Relaxed structures: R-3m SrCN2(01-12) on C2/m Ga2O3(100)

3 cells of SrCN2(01-12) on 4 of Ga2O3(100), with [01-1-1] along [001]; the film is strained by +5.0% and +2.5% in the plane and −3.6% along its normal. The learned potential PET-MAD placed the film on the substrate, for up to three pairs of terminations. DFT then relaxed up to 6 Å on each side of the interface, with the rest of the substrate held and the rest of the film rigid, and the same atoms of each slab alone.

The interface (18 C, 64 Ga, 36 N, 96 O and 18 Sr atoms), relaxed in r2SCAN+rVV10:
232
Lattice="0 5.807 0 -12.1587 0 0 0 0 53.76" pbc="T T F"
O -10.641 1.219 7.15
O -7.601 1.219 7.15
O -4.562 1.219 7.15
O -1.522 1.219 7.15
O -10.639 4.522 7.168
O -7.599 4.522 7.168
O -4.56 4.522 7.168
O -1.52 4.522 7.168
Ga -9.121 5.777 7.427
Ga -6.081 5.777 7.427
Ga -3.042 5.777 7.427
Ga -0.002 5.777 7.427
Ga -10.639 2.866 8.028
Ga -7.6 2.866 8.028
Ga -4.56 2.866 8.028
Ga -1.52 2.866 8.028
O -9.12 2.854 9.089
O -6.08 2.854 9.089
O -3.04 2.854 9.089
O 0 2.854 9.089
O -9.119 5.8 9.318
O -6.079 5.8 9.318
O -3.04 5.8 9.318
O 0 5.8 9.318
Ga -10.639 5.769 10.332
Ga -7.599 5.769 10.332
Ga -4.559 5.769 10.332
Ga -1.52 5.769 10.332
Ga -9.121 2.958 11.038
Ga -6.081 2.958 11.038
Ga -3.042 2.958 11.038
Ga -0.002 2.958 11.038
O -10.64 1.573 11.243
O -7.6 1.573 11.243
O -4.561 1.573 11.243
O -1.521 1.573 11.243
O -10.641 4.153 11.173
O -7.601 4.153 11.173
O -4.561 4.153 11.173
O -1.522 4.153 11.173
O -9.119 0.141 13.15
O -6.079 0.141 13.15
O -3.04 0.141 13.15
O 0 0.141 13.15
O -9.119 2.749 13.062
O -6.079 2.749 13.062
O -3.04 2.749 13.062
O 0 2.749 13.062
Ga -10.639 1.353 13.23
Ga -7.599 1.353 13.23
Ga -4.559 1.353 13.23
Ga -1.52 1.353 13.23
Ga -9.119 4.341 14.037
Ga -6.079 4.341 14.037
Ga -3.04 4.341 14.037
Ga 0 4.341 14.037
O -10.639 4.299 15.076
O -7.599 4.299 15.076
O -4.559 4.299 15.076
O -1.52 4.299 15.076
O -10.639 1.485 15.16
O -7.599 1.485 15.16
O -4.559 1.485 15.16
O -1.52 1.485 15.16
Ga -9.119 1.442 16.199
Ga -6.079 1.442 16.199
Ga -3.04 1.442 16.199
Ga 0 1.442 16.199
Ga -10.639 4.431 17.006
Ga -7.599 4.431 17.006
Ga -4.559 4.431 17.006
Ga -1.52 4.431 17.006
O -9.119 5.643 17.086
O -6.079 5.643 17.086
O -3.04 5.643 17.086
O 0 5.643 17.086
O -9.119 3.035 17.174
O -6.079 3.035 17.174
O -3.04 3.035 17.174
O 0 3.035 17.174
O -10.639 4.206 19.003
O -7.599 4.206 19.003
O -4.559 4.206 19.003
O -1.52 4.206 19.003
O -10.639 1.599 19.091
O -7.599 1.599 19.091
O -4.559 1.599 19.091
O -1.52 1.599 19.091
Ga -9.119 2.811 19.171
Ga -6.079 2.811 19.171
Ga -3.04 2.811 19.171
Ga 0 2.811 19.171
Ga -10.639 5.799 19.979
Ga -7.599 5.799 19.979
Ga -4.559 5.799 19.979
Ga -1.52 5.799 19.979
O -9.119 5.756 21.017
O -6.079 5.756 21.017
O -3.04 5.756 21.017
O 0 5.756 21.017
O -9.119 2.943 21.101
O -6.079 2.943 21.101
O -3.04 2.943 21.101
O 0 2.943 21.101
Ga -10.639 2.9 22.14
Ga -7.599 2.9 22.14
Ga -4.559 2.9 22.14
Ga -1.52 2.9 22.14
Ga -9.119 0.081 22.948
Ga -6.079 0.081 22.948
Ga -3.04 0.081 22.948
Ga 0 0.081 22.948
O -10.639 1.293 23.028
O -7.599 1.293 23.028
O -4.559 1.293 23.028
O -1.52 1.293 23.028
O -10.639 4.492 23.116
O -7.599 4.492 23.116
O -4.559 4.492 23.116
O -1.52 4.492 23.116
O -3.063 5.65 24.925
O -12.135 5.65 24.925
O -12.13 3.056 24.971
O -3.068 3.056 24.972
O -9.11 5.675 24.974
O -6.089 5.675 24.974
O -9.105 3.039 25.062
O -6.093 3.039 25.063
Ga -1.52 4.233 25.065
Ga -10.618 4.26 25.097
Ga -7.599 4.261 25.125
Ga -4.58 4.26 25.097
Ga -12.096 1.45 25.84
Ga -3.102 1.45 25.84
Ga -9.108 1.448 26.002
Ga -6.09 1.448 26.002
O -1.52 1.459 26.762
O -10.66 1.442 26.998
O -4.538 1.442 26.997
O -10.638 4.36 27.028
O -4.559 4.359 27.028
O -1.52 4.352 26.959
O -7.599 1.432 27.063
O -7.599 4.364 27.07
Ga -3.022 4.329 28.007
Ga -0.017 4.33 28.007
Ga -9.131 4.36 28.079
Ga -6.066 4.359 28.078
Ga -1.52 1.397 28.599
O -2.946 0.139 28.909
O -0.093 0.14 28.91
Ga -10.697 1.389 28.996
Ga -7.598 1.411 29.042
Ga -4.501 1.387 28.996
O -2.912 2.772 29.036
O -0.127 2.773 29.035
O -9.163 0.12 29.073
O -6.035 0.119 29.072
O -9.19 2.78 29.08
O -6.007 2.779 29.08
N -11.04 1.417 31.074
N -4.158 1.413 31.073
N -7.598 1.585 31.115
Sr -1.514 3.471 31.251
C -11.338 0.298 31.488
C -3.856 0.295 31.487
Sr -9.533 3.409 31.49
Sr -5.658 3.409 31.489
C -7.596 0.436 31.566
N -11.634 4.984 31.891
N -3.555 4.982 31.89
N -7.595 5.097 31.986
N -1.515 3.162 33.913
N -9.599 3.22 34.141
N -5.589 3.219 34.14
C -1.514 2.012 34.366
C -9.62 2.037 34.491
C -5.569 2.037 34.491
Sr -11.654 4.915 34.469
Sr -3.534 4.915 34.469
Sr -7.594 4.953 34.531
N -1.514 0.866 34.825
N -9.639 0.857 34.852
N -5.548 0.857 34.852
N -11.647 4.917 37.079
N -7.594 4.917 37.079
N -3.541 4.917 37.079
Sr -9.62 0.844 37.483
Sr -5.567 0.844 37.483
Sr -1.514 0.844 37.483
C -11.647 3.748 37.483
C -7.594 3.748 37.483
C -3.541 3.748 37.483
N -11.647 2.578 37.886
N -7.594 2.578 37.886
N -3.541 2.578 37.886
N -9.62 0.592 40.085
N -5.567 0.592 40.085
N -1.514 0.592 40.085
Sr -11.646 2.325 40.489
Sr -7.594 2.325 40.489
Sr -3.541 2.325 40.489
C -9.62 5.229 40.489
C -5.567 5.229 40.489
C -1.515 5.229 40.489
N -9.62 4.059 40.893
N -5.567 4.059 40.893
N -1.515 4.059 40.893
N -11.649 2.316 43.134
N -7.596 2.316 43.134
N -3.543 2.316 43.134
C -11.65 1.129 43.458
C -7.597 1.129 43.458
C -3.544 1.129 43.458
Sr -9.62 4.018 43.528
Sr -5.568 4.018 43.528
Sr -1.515 4.018 43.528
N -11.649 5.747 43.781
N -7.596 5.747 43.781
N -3.543 5.747 43.781
N -9.62 4.187 46.206
N -5.568 4.187 46.206
N -1.515 4.187 46.206
Sr -11.647 0.117 46.341
Sr -7.594 0.117 46.341
Sr -3.541 0.117 46.341
C -9.62 2.961 46.408
C -5.567 2.961 46.408
C -1.515 2.961 46.408
N -9.621 1.746 46.556
N -5.568 1.746 46.556
N -1.515 1.746 46.556

The strained slab of R-3m SrCN2(01-12) alone (18 C, 36 N and 18 Sr atoms), relaxed in r2SCAN+rVV10:
72
Lattice="0 5.807 0 -12.1587 0 0 0 0 28.8" pbc="T T F"
N -11.645 1.381 6.882
N -7.592 1.381 6.883
N -3.539 1.381 6.882
C -11.645 0.162 7.013
C -7.592 0.162 7.013
C -3.539 0.162 7.013
Sr -9.618 3.005 7.073
Sr -5.566 3.006 7.073
Sr -1.513 3.006 7.072
N -11.645 4.739 7.191
N -7.592 4.739 7.191
N -3.539 4.739 7.191
N -9.619 3.225 9.63
N -5.566 3.225 9.63
N -1.513 3.225 9.63
Sr -11.645 4.958 9.872
Sr -7.592 4.958 9.872
Sr -3.539 4.958 9.872
C -9.619 2.034 9.953
C -5.566 2.035 9.953
C -1.513 2.035 9.953
N -9.619 0.842 10.262
N -5.566 0.842 10.262
N -1.513 0.842 10.262
N -11.645 4.894 12.493
N -7.592 4.894 12.493
N -3.539 4.894 12.493
Sr -9.618 0.821 12.897
Sr -5.565 0.821 12.897
Sr -1.512 0.821 12.897
C -11.645 3.725 12.897
C -7.592 3.725 12.897
C -3.539 3.725 12.897
N -11.645 2.555 13.301
N -7.592 2.555 13.301
N -3.539 2.555 13.301
N -9.618 0.569 15.499
N -5.565 0.569 15.499
N -1.512 0.569 15.499
Sr -11.645 2.302 15.903
Sr -7.592 2.302 15.903
Sr -3.539 2.302 15.903
C -9.618 5.206 15.903
C -5.566 5.206 15.903
C -1.513 5.206 15.903
N -9.618 4.036 16.307
N -5.566 4.036 16.307
N -1.513 4.036 16.307
N -11.647 2.292 18.548
N -7.594 2.292 18.548
N -3.541 2.292 18.548
C -11.648 1.106 18.872
C -7.595 1.106 18.872
C -3.542 1.106 18.872
Sr -9.618 3.995 18.942
Sr -5.566 3.995 18.942
Sr -1.513 3.995 18.942
N -11.647 5.724 19.195
N -7.594 5.724 19.195
N -3.541 5.724 19.195
N -9.618 4.164 21.62
N -5.566 4.164 21.62
N -1.513 4.164 21.62
Sr -11.645 0.094 21.756
Sr -7.592 0.094 21.756
Sr -3.539 0.094 21.756
C -9.618 2.938 21.822
C -5.566 2.938 21.822
C -1.513 2.938 21.822
N -9.619 1.723 21.97
N -5.566 1.723 21.97
N -1.513 1.723 21.97
